Relaxed structures: GaP0.5Sb0.5/Zn0.125Mg0.875S on GaAs(110)

Each layer is strained to the substrate's lattice, and an alloy is one quasirandom cell.

A superlattice of the two layers (Ga32Mg28P16S32Sb16Zn4), relaxed in r2SCAN:
128
Lattice="7.9917 0 0 0 11.302 0 0 0 32.3079" pbc="T T T"
P 6.02 4.291 0.945
Sb 6.021 10.014 0.895
P 1.945 10.083 0.946
Ga 3.852 0.097 0.994
P 1.975 4.253 0.988
Ga 3.992 5.525 0.97
Ga 0.006 5.569 0.971
Ga 0.115 0.218 1.148
Ga 6.14 3.038 2.921
Ga 1.99 8.849 2.912
Sb 3.926 7.157 2.988
Sb 3.979 1.629 3.096
P 0.046 1.671 3.053
Ga 1.881 3.138 3.106
Sb 0.057 7.159 3.058
Ga 5.986 8.672 3.083
Ga 3.811 5.679 5.118
Ga 0.007 0.489 5.152
P 1.93 4.311 5.213
Sb 6.029 4.342 5.187
Sb 1.948 10.111 5.199
Sb 6.051 10.108 5.223
Ga 0.157 5.837 5.319
Ga 3.995 0.328 5.368
Ga 1.977 3.005 7.248
Sb 3.959 7.156 7.235
Ga 6.178 8.494 7.248
P 0.03 1.646 7.258
P 3.953 1.663 7.29
P 0.076 7.136 7.286
Ga 6.002 2.889 7.36
Ga 1.849 8.667 7.38
Ga 3.841 0.192 9.124
P 6.047 4.327 9.225
Ga 0.017 5.684 9.151
P 1.935 10.145 9.216
Ga 0.119 0.333 9.267
P 1.96 4.321 9.252
Ga 3.997 5.539 9.255
Sb 6.02 10.091 9.28
Ga 6.157 3.022 11.176
Ga 1.996 8.824 11.152
Sb 3.977 1.631 11.31
P 0.062 1.668 11.273
Sb 0.06 7.143 11.324
Sb 3.922 7.12 11.311
Ga 1.877 3.147 11.352
Ga 5.98 8.632 11.414
Ga 0.011 0.48 13.348
Sb 6.034 4.35 13.435
Sb 1.961 10.118 13.421
P 1.923 4.317 13.486
Ga 3.817 5.694 13.473
Sb 6.047 10.128 13.512
Ga 3.996 0.35 13.584
Ga 0.146 5.862 13.611
Ga 1.985 2.861 15.403
P 0.019 1.52 15.49
Ga 5.998 2.774 15.513
Ga 6.165 8.515 15.533
Ga 1.88 8.571 15.528
P 3.966 1.575 15.557
P 0.055 7.14 15.577
Sb 3.994 7.109 15.624
Zn 0.02 0.022 17.338
Mg 4.004 11.201 17.434
S 1.964 4.057 17.488
S 6.036 4.054 17.523
Mg 0.007 5.533 17.501
S 1.912 9.879 17.494
S 6.106 9.861 17.491
Mg 3.999 5.383 17.714
S 0.004 1.192 19.422
Mg 1.982 8.334 19.437
S 4 1.241 19.479
Mg 1.98 2.597 19.474
Mg 6.019 2.593 19.483
S 0.003 6.907 19.511
Mg 6.017 8.344 19.457
S 3.997 6.934 19.589
S 5.994 4.055 21.443
S 2 9.731 21.439
S 5.992 9.767 21.444
S 1.992 4.004 21.499
Mg 0.009 5.451 21.472
Mg 3.983 5.458 21.536
Mg 0.019 11.14 21.457
Mg 3.978 11.151 21.468
S 3.936 1.308 23.428
Zn 1.981 2.64 23.44
Mg 6.002 2.635 23.43
S 7.991 6.902 23.427
Mg 1.981 8.327 23.427
Mg 6.009 8.33 23.409
S 0.056 1.255 23.476
S 3.994 6.934 23.474
S 6.049 9.818 25.347
S 1.994 4.024 25.351
S 5.992 4.072 25.39
Mg 0.007 5.458 25.387
Mg 3.983 5.46 25.408
S 1.941 9.784 25.392
Zn 0.017 11.157 25.392
Mg 3.978 11.156 25.389
S 7.989 1.185 27.339
Mg 1.986 2.601 27.349
Mg 6.003 2.613 27.338
Mg 6.007 8.34 27.295
S 3.996 1.236 27.386
S 3.991 6.925 27.365
S 7.991 6.896 27.365
Mg 1.979 8.33 27.36
S 5.99 4.061 29.294
Mg 0.017 5.42 29.316
Mg 3.968 5.428 29.306
S 5.99 9.759 29.273
S 1.991 4.008 29.352
S 1.996 9.727 29.355
Mg 0.018 11.15 29.407
Mg 3.972 11.151 29.392
Mg 5.998 8.21 31.15
S 3.89 1.4 31.318
Mg 5.987 2.705 31.327
S 0.04 6.869 31.291
S 3.954 6.858 31.301
S 0.082 1.396 31.366
Zn 1.978 2.823 31.421
Mg 1.988 8.373 31.382
